Relaxed structures: amorphous Si86Zn14 oxide

A learned potential made each cell by melting and quenching, and DFT then relaxed it at 0 K.

A cell of the glass, with its volume free (O65Si30Zn5), relaxed in r2SCAN+rVV10:
100
Lattice="11.3315 0 0 0 11.3315 0 0 0 11.3315" pbc="T T T"
O 6.109 8.134 0.007
Zn 4.772 3.276 0.213
O 3.252 4.289 0.216
O 9.791 5.609 0.195
O 11.277 3.332 0.278
O 3.845 9.497 0.35
Si 2.72 5.865 0.418
O 3.634 0.825 0.558
O 8.636 3.223 0.692
Si 9.995 4.094 0.81
O 3.938 6.841 0.818
O 7.517 10.161 0.782
Si 4.748 8.237 0.864
Zn 1.568 3.535 1.118
O 1.581 5.541 1.526
O 10.878 8.226 1.641
Si 3.475 1.071 2.141
Zn 0.105 6.564 2.198
O 9.689 10.54 2.189
Si 8.102 10.358 2.275
O 4.578 2.252 2.437
O 10.112 4.358 2.443
O 5.285 8.46 2.373
O 2.06 1.873 2.456
O 7.407 6.531 2.519
O 0.982 10.343 2.492
Si 10.87 9.492 2.632
O 7.4 0.368 2.832
O 3.47 11.032 2.98
Si 6.6 7.883 3.117
O 5.974 4.393 3.179
O 7.649 9.102 3.239
O 2.632 8.404 3.265
Si 2.26 9.982 3.407
O 11.075 2.097 3.552
Si 5.237 3.057 3.718
Si 9.987 3.291 3.678
O 8.592 2.505 3.792
Si 6.842 5.633 3.797
Si 1.294 2.198 3.917
O 3.171 5.896 3.947
Si 7.576 1.299 4.122
O 1.631 3.757 4.107
O 0.63 6.696 4.067
Si 2.167 7.169 4.219
O 10.67 9.216 4.189
O 6.077 6.977 4.405
O 6.169 2.013 4.467
O 4.102 3.501 4.752
Si 2.871 4.538 4.784
O 7.826 5.014 4.906
O 10.284 4.192 4.978
O 2.006 10.173 4.986
O 1.732 1.34 5.205
Zn 10.681 7.77 5.288
O 7.911 0.371 5.401
Si 9.175 4.99 5.84
O 2.281 7.546 5.802
Si 1.395 11.257 5.996
O 9.595 6.496 6.201
O 2.552 4.922 6.306
O 11.135 11.21 6.264
Si 2.581 6.42 6.935
Si 7.611 0.545 6.985
O 6.681 7.528 7.122
O 9.914 8.993 7.112
O 7.25 2.101 7.217
O 8.992 4.081 7.164
Zn 8.484 7.782 7.263
O 2.097 10.968 7.444
O 4.055 6.713 7.465
Si 10.263 10.524 7.475
O 6.333 11.035 7.514
O 8.949 0.098 7.762
Si 7.811 3.377 7.996
O 1.37 6.404 7.992
Si 5.361 7.481 8.002
O 6.673 4.521 8.201
O 4.883 8.986 8.42
Si 5.841 10.224 8.82
Si 1.476 10.335 8.831
O 11.218 10.646 8.806
O 1.638 8.734 9.025
O 8.412 6.242 9.293
Si 1.105 7.242 9.343
Si 6.893 5.583 9.42
O 5.699 6.63 9.364
O 8.261 2.929 9.49
O 7.2 9.675 9.544
O 10.865 7.192 9.714
O 4.95 11.116 9.852
O 2.289 10.995 10.061
Si 9.488 6.775 10.441
O 2.014 6.534 10.468
O 6.841 4.746 10.812
Si 3.693 10.886 10.844
Si 7.488 3.209 10.904
O 8.742 8.078 11.032
Si 7.427 9.006 11.004
O 6.237 2.276 11.24

A cell of the glass, with its volume free (O65Si30Zn5), relaxed in r2SCAN+rVV10:
100
Lattice="11.3531 0 0 0 11.3531 0 0 0 11.3531" pbc="T T T"
Si 7.782 1.791 0.21
Si 3.748 1.793 0.347
O 3.929 3.363 0.339
Si 7.819 10.285 0.431
O 6.672 9.161 0.511
O 10.5 5.3 0.585
O 8.334 6.642 0.603
O 2.247 1.318 0.8
O 3.748 8.54 0.804
O 9.169 1.499 0.949
Si 0.086 4.02 0.951
O 6.787 2.461 1.271
O 0.024 0.454 1.401
O 4.591 1.116 1.545
Si 2.339 5.762 1.467
O 6.174 6.754 1.745
O 2.023 10.168 1.749
Si 1.558 0.331 1.918
O 1.251 4.659 1.867
O 1.911 7.268 1.858
Zn 5.478 8.595 1.973
O 8.168 10.611 2.02
Si 10.332 1.513 2.052
O 10.789 3.048 2.071
Si 7.708 6.462 2.144
O 3.668 5.318 2.308
Si 2.576 8.711 2.266
Si 5.738 1.916 2.361
O 8.041 5.008 2.737
O 5.289 3.238 3.154
O 8.345 7.535 3.2
O 4.046 8.907 3.183
O 6.267 0.686 3.274
O 1.674 1.014 3.376
Si 7.356 10.865 3.411
Si 4.072 4.263 3.491
O 10.246 1.065 3.622
O 8.366 2.652 3.678
O 2.86 3.277 3.866
O 1.855 8.723 3.873
O 6.724 9.442 3.883
Si 8.668 4.23 3.991
O 10.227 4.656 4.263
Si 7.399 8.044 4.433
Si 1.93 2.154 4.516
O 6.174 7.027 4.465
Si 8.993 1.435 4.593
O 8.243 0.008 4.657
Si 3.249 8.824 4.676
O 4.478 5.097 4.801
O 0.67 2.984 5.126
Si 11.228 4.334 5.526
O 7.992 4.422 5.469
Si 5.026 6.455 5.476
O 3.813 7.56 5.495
O 3.429 10.165 5.552
O 2.582 1.329 5.744
O 8.147 8.153 5.846
O 0.793 5.588 6.031
O 8.988 2.017 6.102
Si 2.709 11.263 6.502
Si 8.739 3.558 6.648
O 10.304 9.435 6.551
O 10.269 4.068 6.83
O 5.726 6.268 6.872
O 1.24 10.707 6.944
Si 9.276 8.249 6.987
O 1.118 8.081 7.146
O 10.167 6.886 7.188
Si 0.433 6.598 7.275
Si 0.324 9.492 7.438
O 3.613 0.143 7.817
O 7.855 3.68 7.966
O 8.695 8.598 8.49
Zn 5.198 6.391 8.576
O 0.957 5.989 8.708
O 3.535 5.386 8.982
O 11.104 9.529 8.992
Si 3.242 0.053 9.397
Si 7.697 4.184 9.491
O 1.665 0.225 9.609
Si 2.286 6.196 9.645
Si 9.781 8.892 9.706
O 6.281 4.944 9.776
O 8.876 5.261 9.805
O 2.541 7.799 9.784
O 5.104 7.642 10.043
O 3.86 10.021 9.954
O 4.049 1.23 10.209
Zn 4.501 4.313 10.266
O 7.911 2.841 10.362
O 10.223 7.467 10.366
Zn 0.904 1.59 10.505
Si 3.795 8.533 10.525
O 0.368 3.248 10.937
O 9.092 9.773 10.886
Si 9.565 6.131 10.971
O 7.279 0.315 11.1
O 2.334 5.667 11.186
Zn 6.533 7.272 11.189
